Relaxed structures: Fm-3m Ar(111) on Fm-3m Mg2Sn(111)

7 cells of Ar(111) on 4 of Mg2Sn(111), with [3-1-2] along [10-1]; the film is strained by −1.6% and −1.6% in the plane and +1.6% along its normal. The learned potential PET-MAD placed the film on the substrate, for up to three pairs of terminations. DFT then relaxed up to 6 Å on each side of the interface, with the rest of the substrate held and the rest of the film rigid, and the same atoms of each slab alone.

The interface (Ar49Mg48Sn24), relaxed in r2SCAN+rVV10:
121
Lattice="9.5282 0 0 -4.7641 8.2516 0 0 0 57.6" pbc="T T F"
Mg 0.002 -0.001 7.269
Mg 4.766 -0.001 7.269
Mg -2.38 4.125 7.269
Mg 2.384 4.125 7.269
Sn 2.382 1.374 7.919
Sn 7.146 1.374 7.919
Sn 0 5.5 7.919
Sn 4.764 5.5 7.919
Mg 0.003 2.749 9.008
Mg 4.767 2.749 9.008
Mg -2.379 6.875 9.008
Mg 2.385 6.875 9.008
Mg 2.385 1.374 10.892
Mg 7.149 1.374 10.892
Mg 0.003 5.5 10.892
Mg 4.767 5.5 10.892
Sn 0 2.75 11.897
Sn 4.764 2.75 11.897
Sn -2.382 6.876 11.897
Sn 2.382 6.876 11.897
Mg 0 0 12.87
Mg 4.764 0 12.87
Mg -2.382 4.126 12.87
Mg 2.382 4.126 12.87
Mg 0 2.75 14.815
Mg 4.764 2.75 14.815
Mg -2.382 6.876 14.815
Mg 2.382 6.876 14.815
Sn 0 0 15.787
Sn 4.764 0 15.787
Sn -2.382 4.126 15.787
Sn 2.382 4.126 15.787
Mg 2.382 1.375 16.76
Mg 7.146 1.375 16.76
Mg 0 5.501 16.76
Mg 4.764 5.501 16.76
Mg 0 0 18.704
Mg 4.764 0 18.704
Mg -2.382 4.126 18.704
Mg 2.382 4.126 18.704
Sn 2.382 1.375 19.677
Sn 7.146 1.375 19.677
Sn 0 5.501 19.677
Sn 4.764 5.501 19.677
Mg 0 2.75 20.649
Mg 4.764 2.75 20.649
Mg -2.382 6.876 20.649
Mg 2.382 6.876 20.649
Mg 2.382 1.375 22.594
Mg 7.146 1.375 22.594
Mg 0 5.501 22.594
Mg 4.764 5.501 22.594
Sn 0 2.75 23.567
Sn 4.764 2.75 23.567
Sn -2.382 6.876 23.567
Sn 2.382 6.876 23.567
Mg -2.381 4.125 24.575
Mg 2.383 4.124 24.578
Mg -4.763 8.25 24.577
Mg 0.001 8.251 24.577
Mg -0.004 2.748 26.465
Mg 4.756 2.75 26.466
Mg -2.388 6.878 26.465
Mg 2.375 6.876 26.468
Sn 4.76 0 27.567
Sn 2.377 4.122 27.569
Sn 7.143 4.124 27.56
Sn 4.762 8.248 27.566
Mg 2.379 1.371 28.201
Mg 7.145 1.373 28.186
Mg -0.003 5.499 28.186
Mg 4.762 5.496 28.186
Ar 2.316 1.285 31.553
Ar 5.709 2.441 31.653
Ar -0.389 3.617 31.684
Ar -3.123 6.015 31.696
Ar 8.43 0.092 31.86
Ar 3.007 4.826 31.859
Ar 0.276 7.157 31.871
Ar 7.075 3.989 34.726
Ar 6.413 0.463 34.844
Ar 0.291 1.652 34.792
Ar 3.685 2.776 34.761
Ar 0.946 5.168 34.845
Ar -1.793 7.532 34.794
Ar 4.365 6.341 34.851
Ar 4.374 0.858 37.835
Ar 7.777 2.037 37.835
Ar 1.652 3.216 37.835
Ar 5.055 4.395 37.835
Ar -1.071 5.574 37.835
Ar 2.332 6.752 37.835
Ar -3.793 7.931 37.835
Ar 8.458 0.073 40.871
Ar 2.332 1.251 40.871
Ar 5.735 2.43 40.871
Ar -0.39 3.609 40.871
Ar 3.013 4.788 40.871
Ar -3.112 5.967 40.871
Ar 0.291 7.145 40.871
Ar 6.416 0.465 43.907
Ar 0.291 1.644 43.907
Ar 3.694 2.823 43.907
Ar 7.096 4.002 43.907
Ar 0.971 5.181 43.907
Ar 4.374 6.359 43.907
Ar -1.751 7.538 43.907
Ar 4.384 0.808 47.074
Ar 7.787 1.987 47.074
Ar 1.662 3.166 47.074
Ar 5.064 4.345 47.074
Ar -1.061 5.523 47.074
Ar 2.342 6.702 47.074
Ar -3.783 7.881 47.074
Ar 8.462 0.033 50.197
Ar 2.336 1.212 50.197
Ar 5.739 2.39 50.197
Ar -0.386 3.569 50.197
Ar 3.017 4.748 50.197
Ar -3.108 5.927 50.197
Ar 0.295 7.106 50.197

The strained slab of Fm-3m Ar(111) alone (Ar49), relaxed in r2SCAN+rVV10:
49
Lattice="9.5282 0 0 -4.7641 8.2516 0 0 0 32" pbc="T T F"
Ar 2.195 1.147 6.678
Ar 5.602 2.327 6.672
Ar -0.529 3.501 6.669
Ar 2.887 4.677 6.67
Ar -3.235 5.872 6.685
Ar 0.169 7.041 6.669
Ar 3.556 8.224 6.672
Ar 6.281 0.359 9.799
Ar 0.155 1.542 9.797
Ar 3.562 2.713 9.799
Ar 6.954 3.889 9.785
Ar 0.828 5.069 9.793
Ar 4.233 6.26 9.802
Ar -1.891 7.441 9.793
Ar 4.464 0.86 12.969
Ar 7.867 2.039 12.969
Ar 1.742 3.217 12.969
Ar 5.144 4.396 12.969
Ar -0.981 5.575 12.969
Ar 2.422 6.754 12.969
Ar -3.703 7.933 12.969
Ar 8.547 0.074 16.005
Ar 2.422 1.253 16.005
Ar 5.825 2.432 16.005
Ar -0.3 3.61 16.005
Ar 3.103 4.789 16.005
Ar -3.023 5.968 16.005
Ar 0.38 7.147 16.005
Ar 6.506 0.467 19.041
Ar 0.38 1.646 19.041
Ar 3.783 2.824 19.041
Ar 7.186 4.003 19.041
Ar 1.061 5.182 19.041
Ar 4.464 6.361 19.041
Ar -1.661 7.54 19.041
Ar 4.474 0.809 22.208
Ar 7.877 1.988 22.208
Ar 1.751 3.167 22.208
Ar 5.154 4.346 22.208
Ar -0.971 5.525 22.208
Ar 2.432 6.704 22.208
Ar -3.693 7.882 22.208
Ar 8.551 0.034 25.331
Ar 2.426 1.213 25.331
Ar 5.829 2.392 25.331
Ar -0.296 3.571 25.331
Ar 3.107 4.75 25.331
Ar -3.019 5.928 25.331
Ar 0.384 7.107 25.331
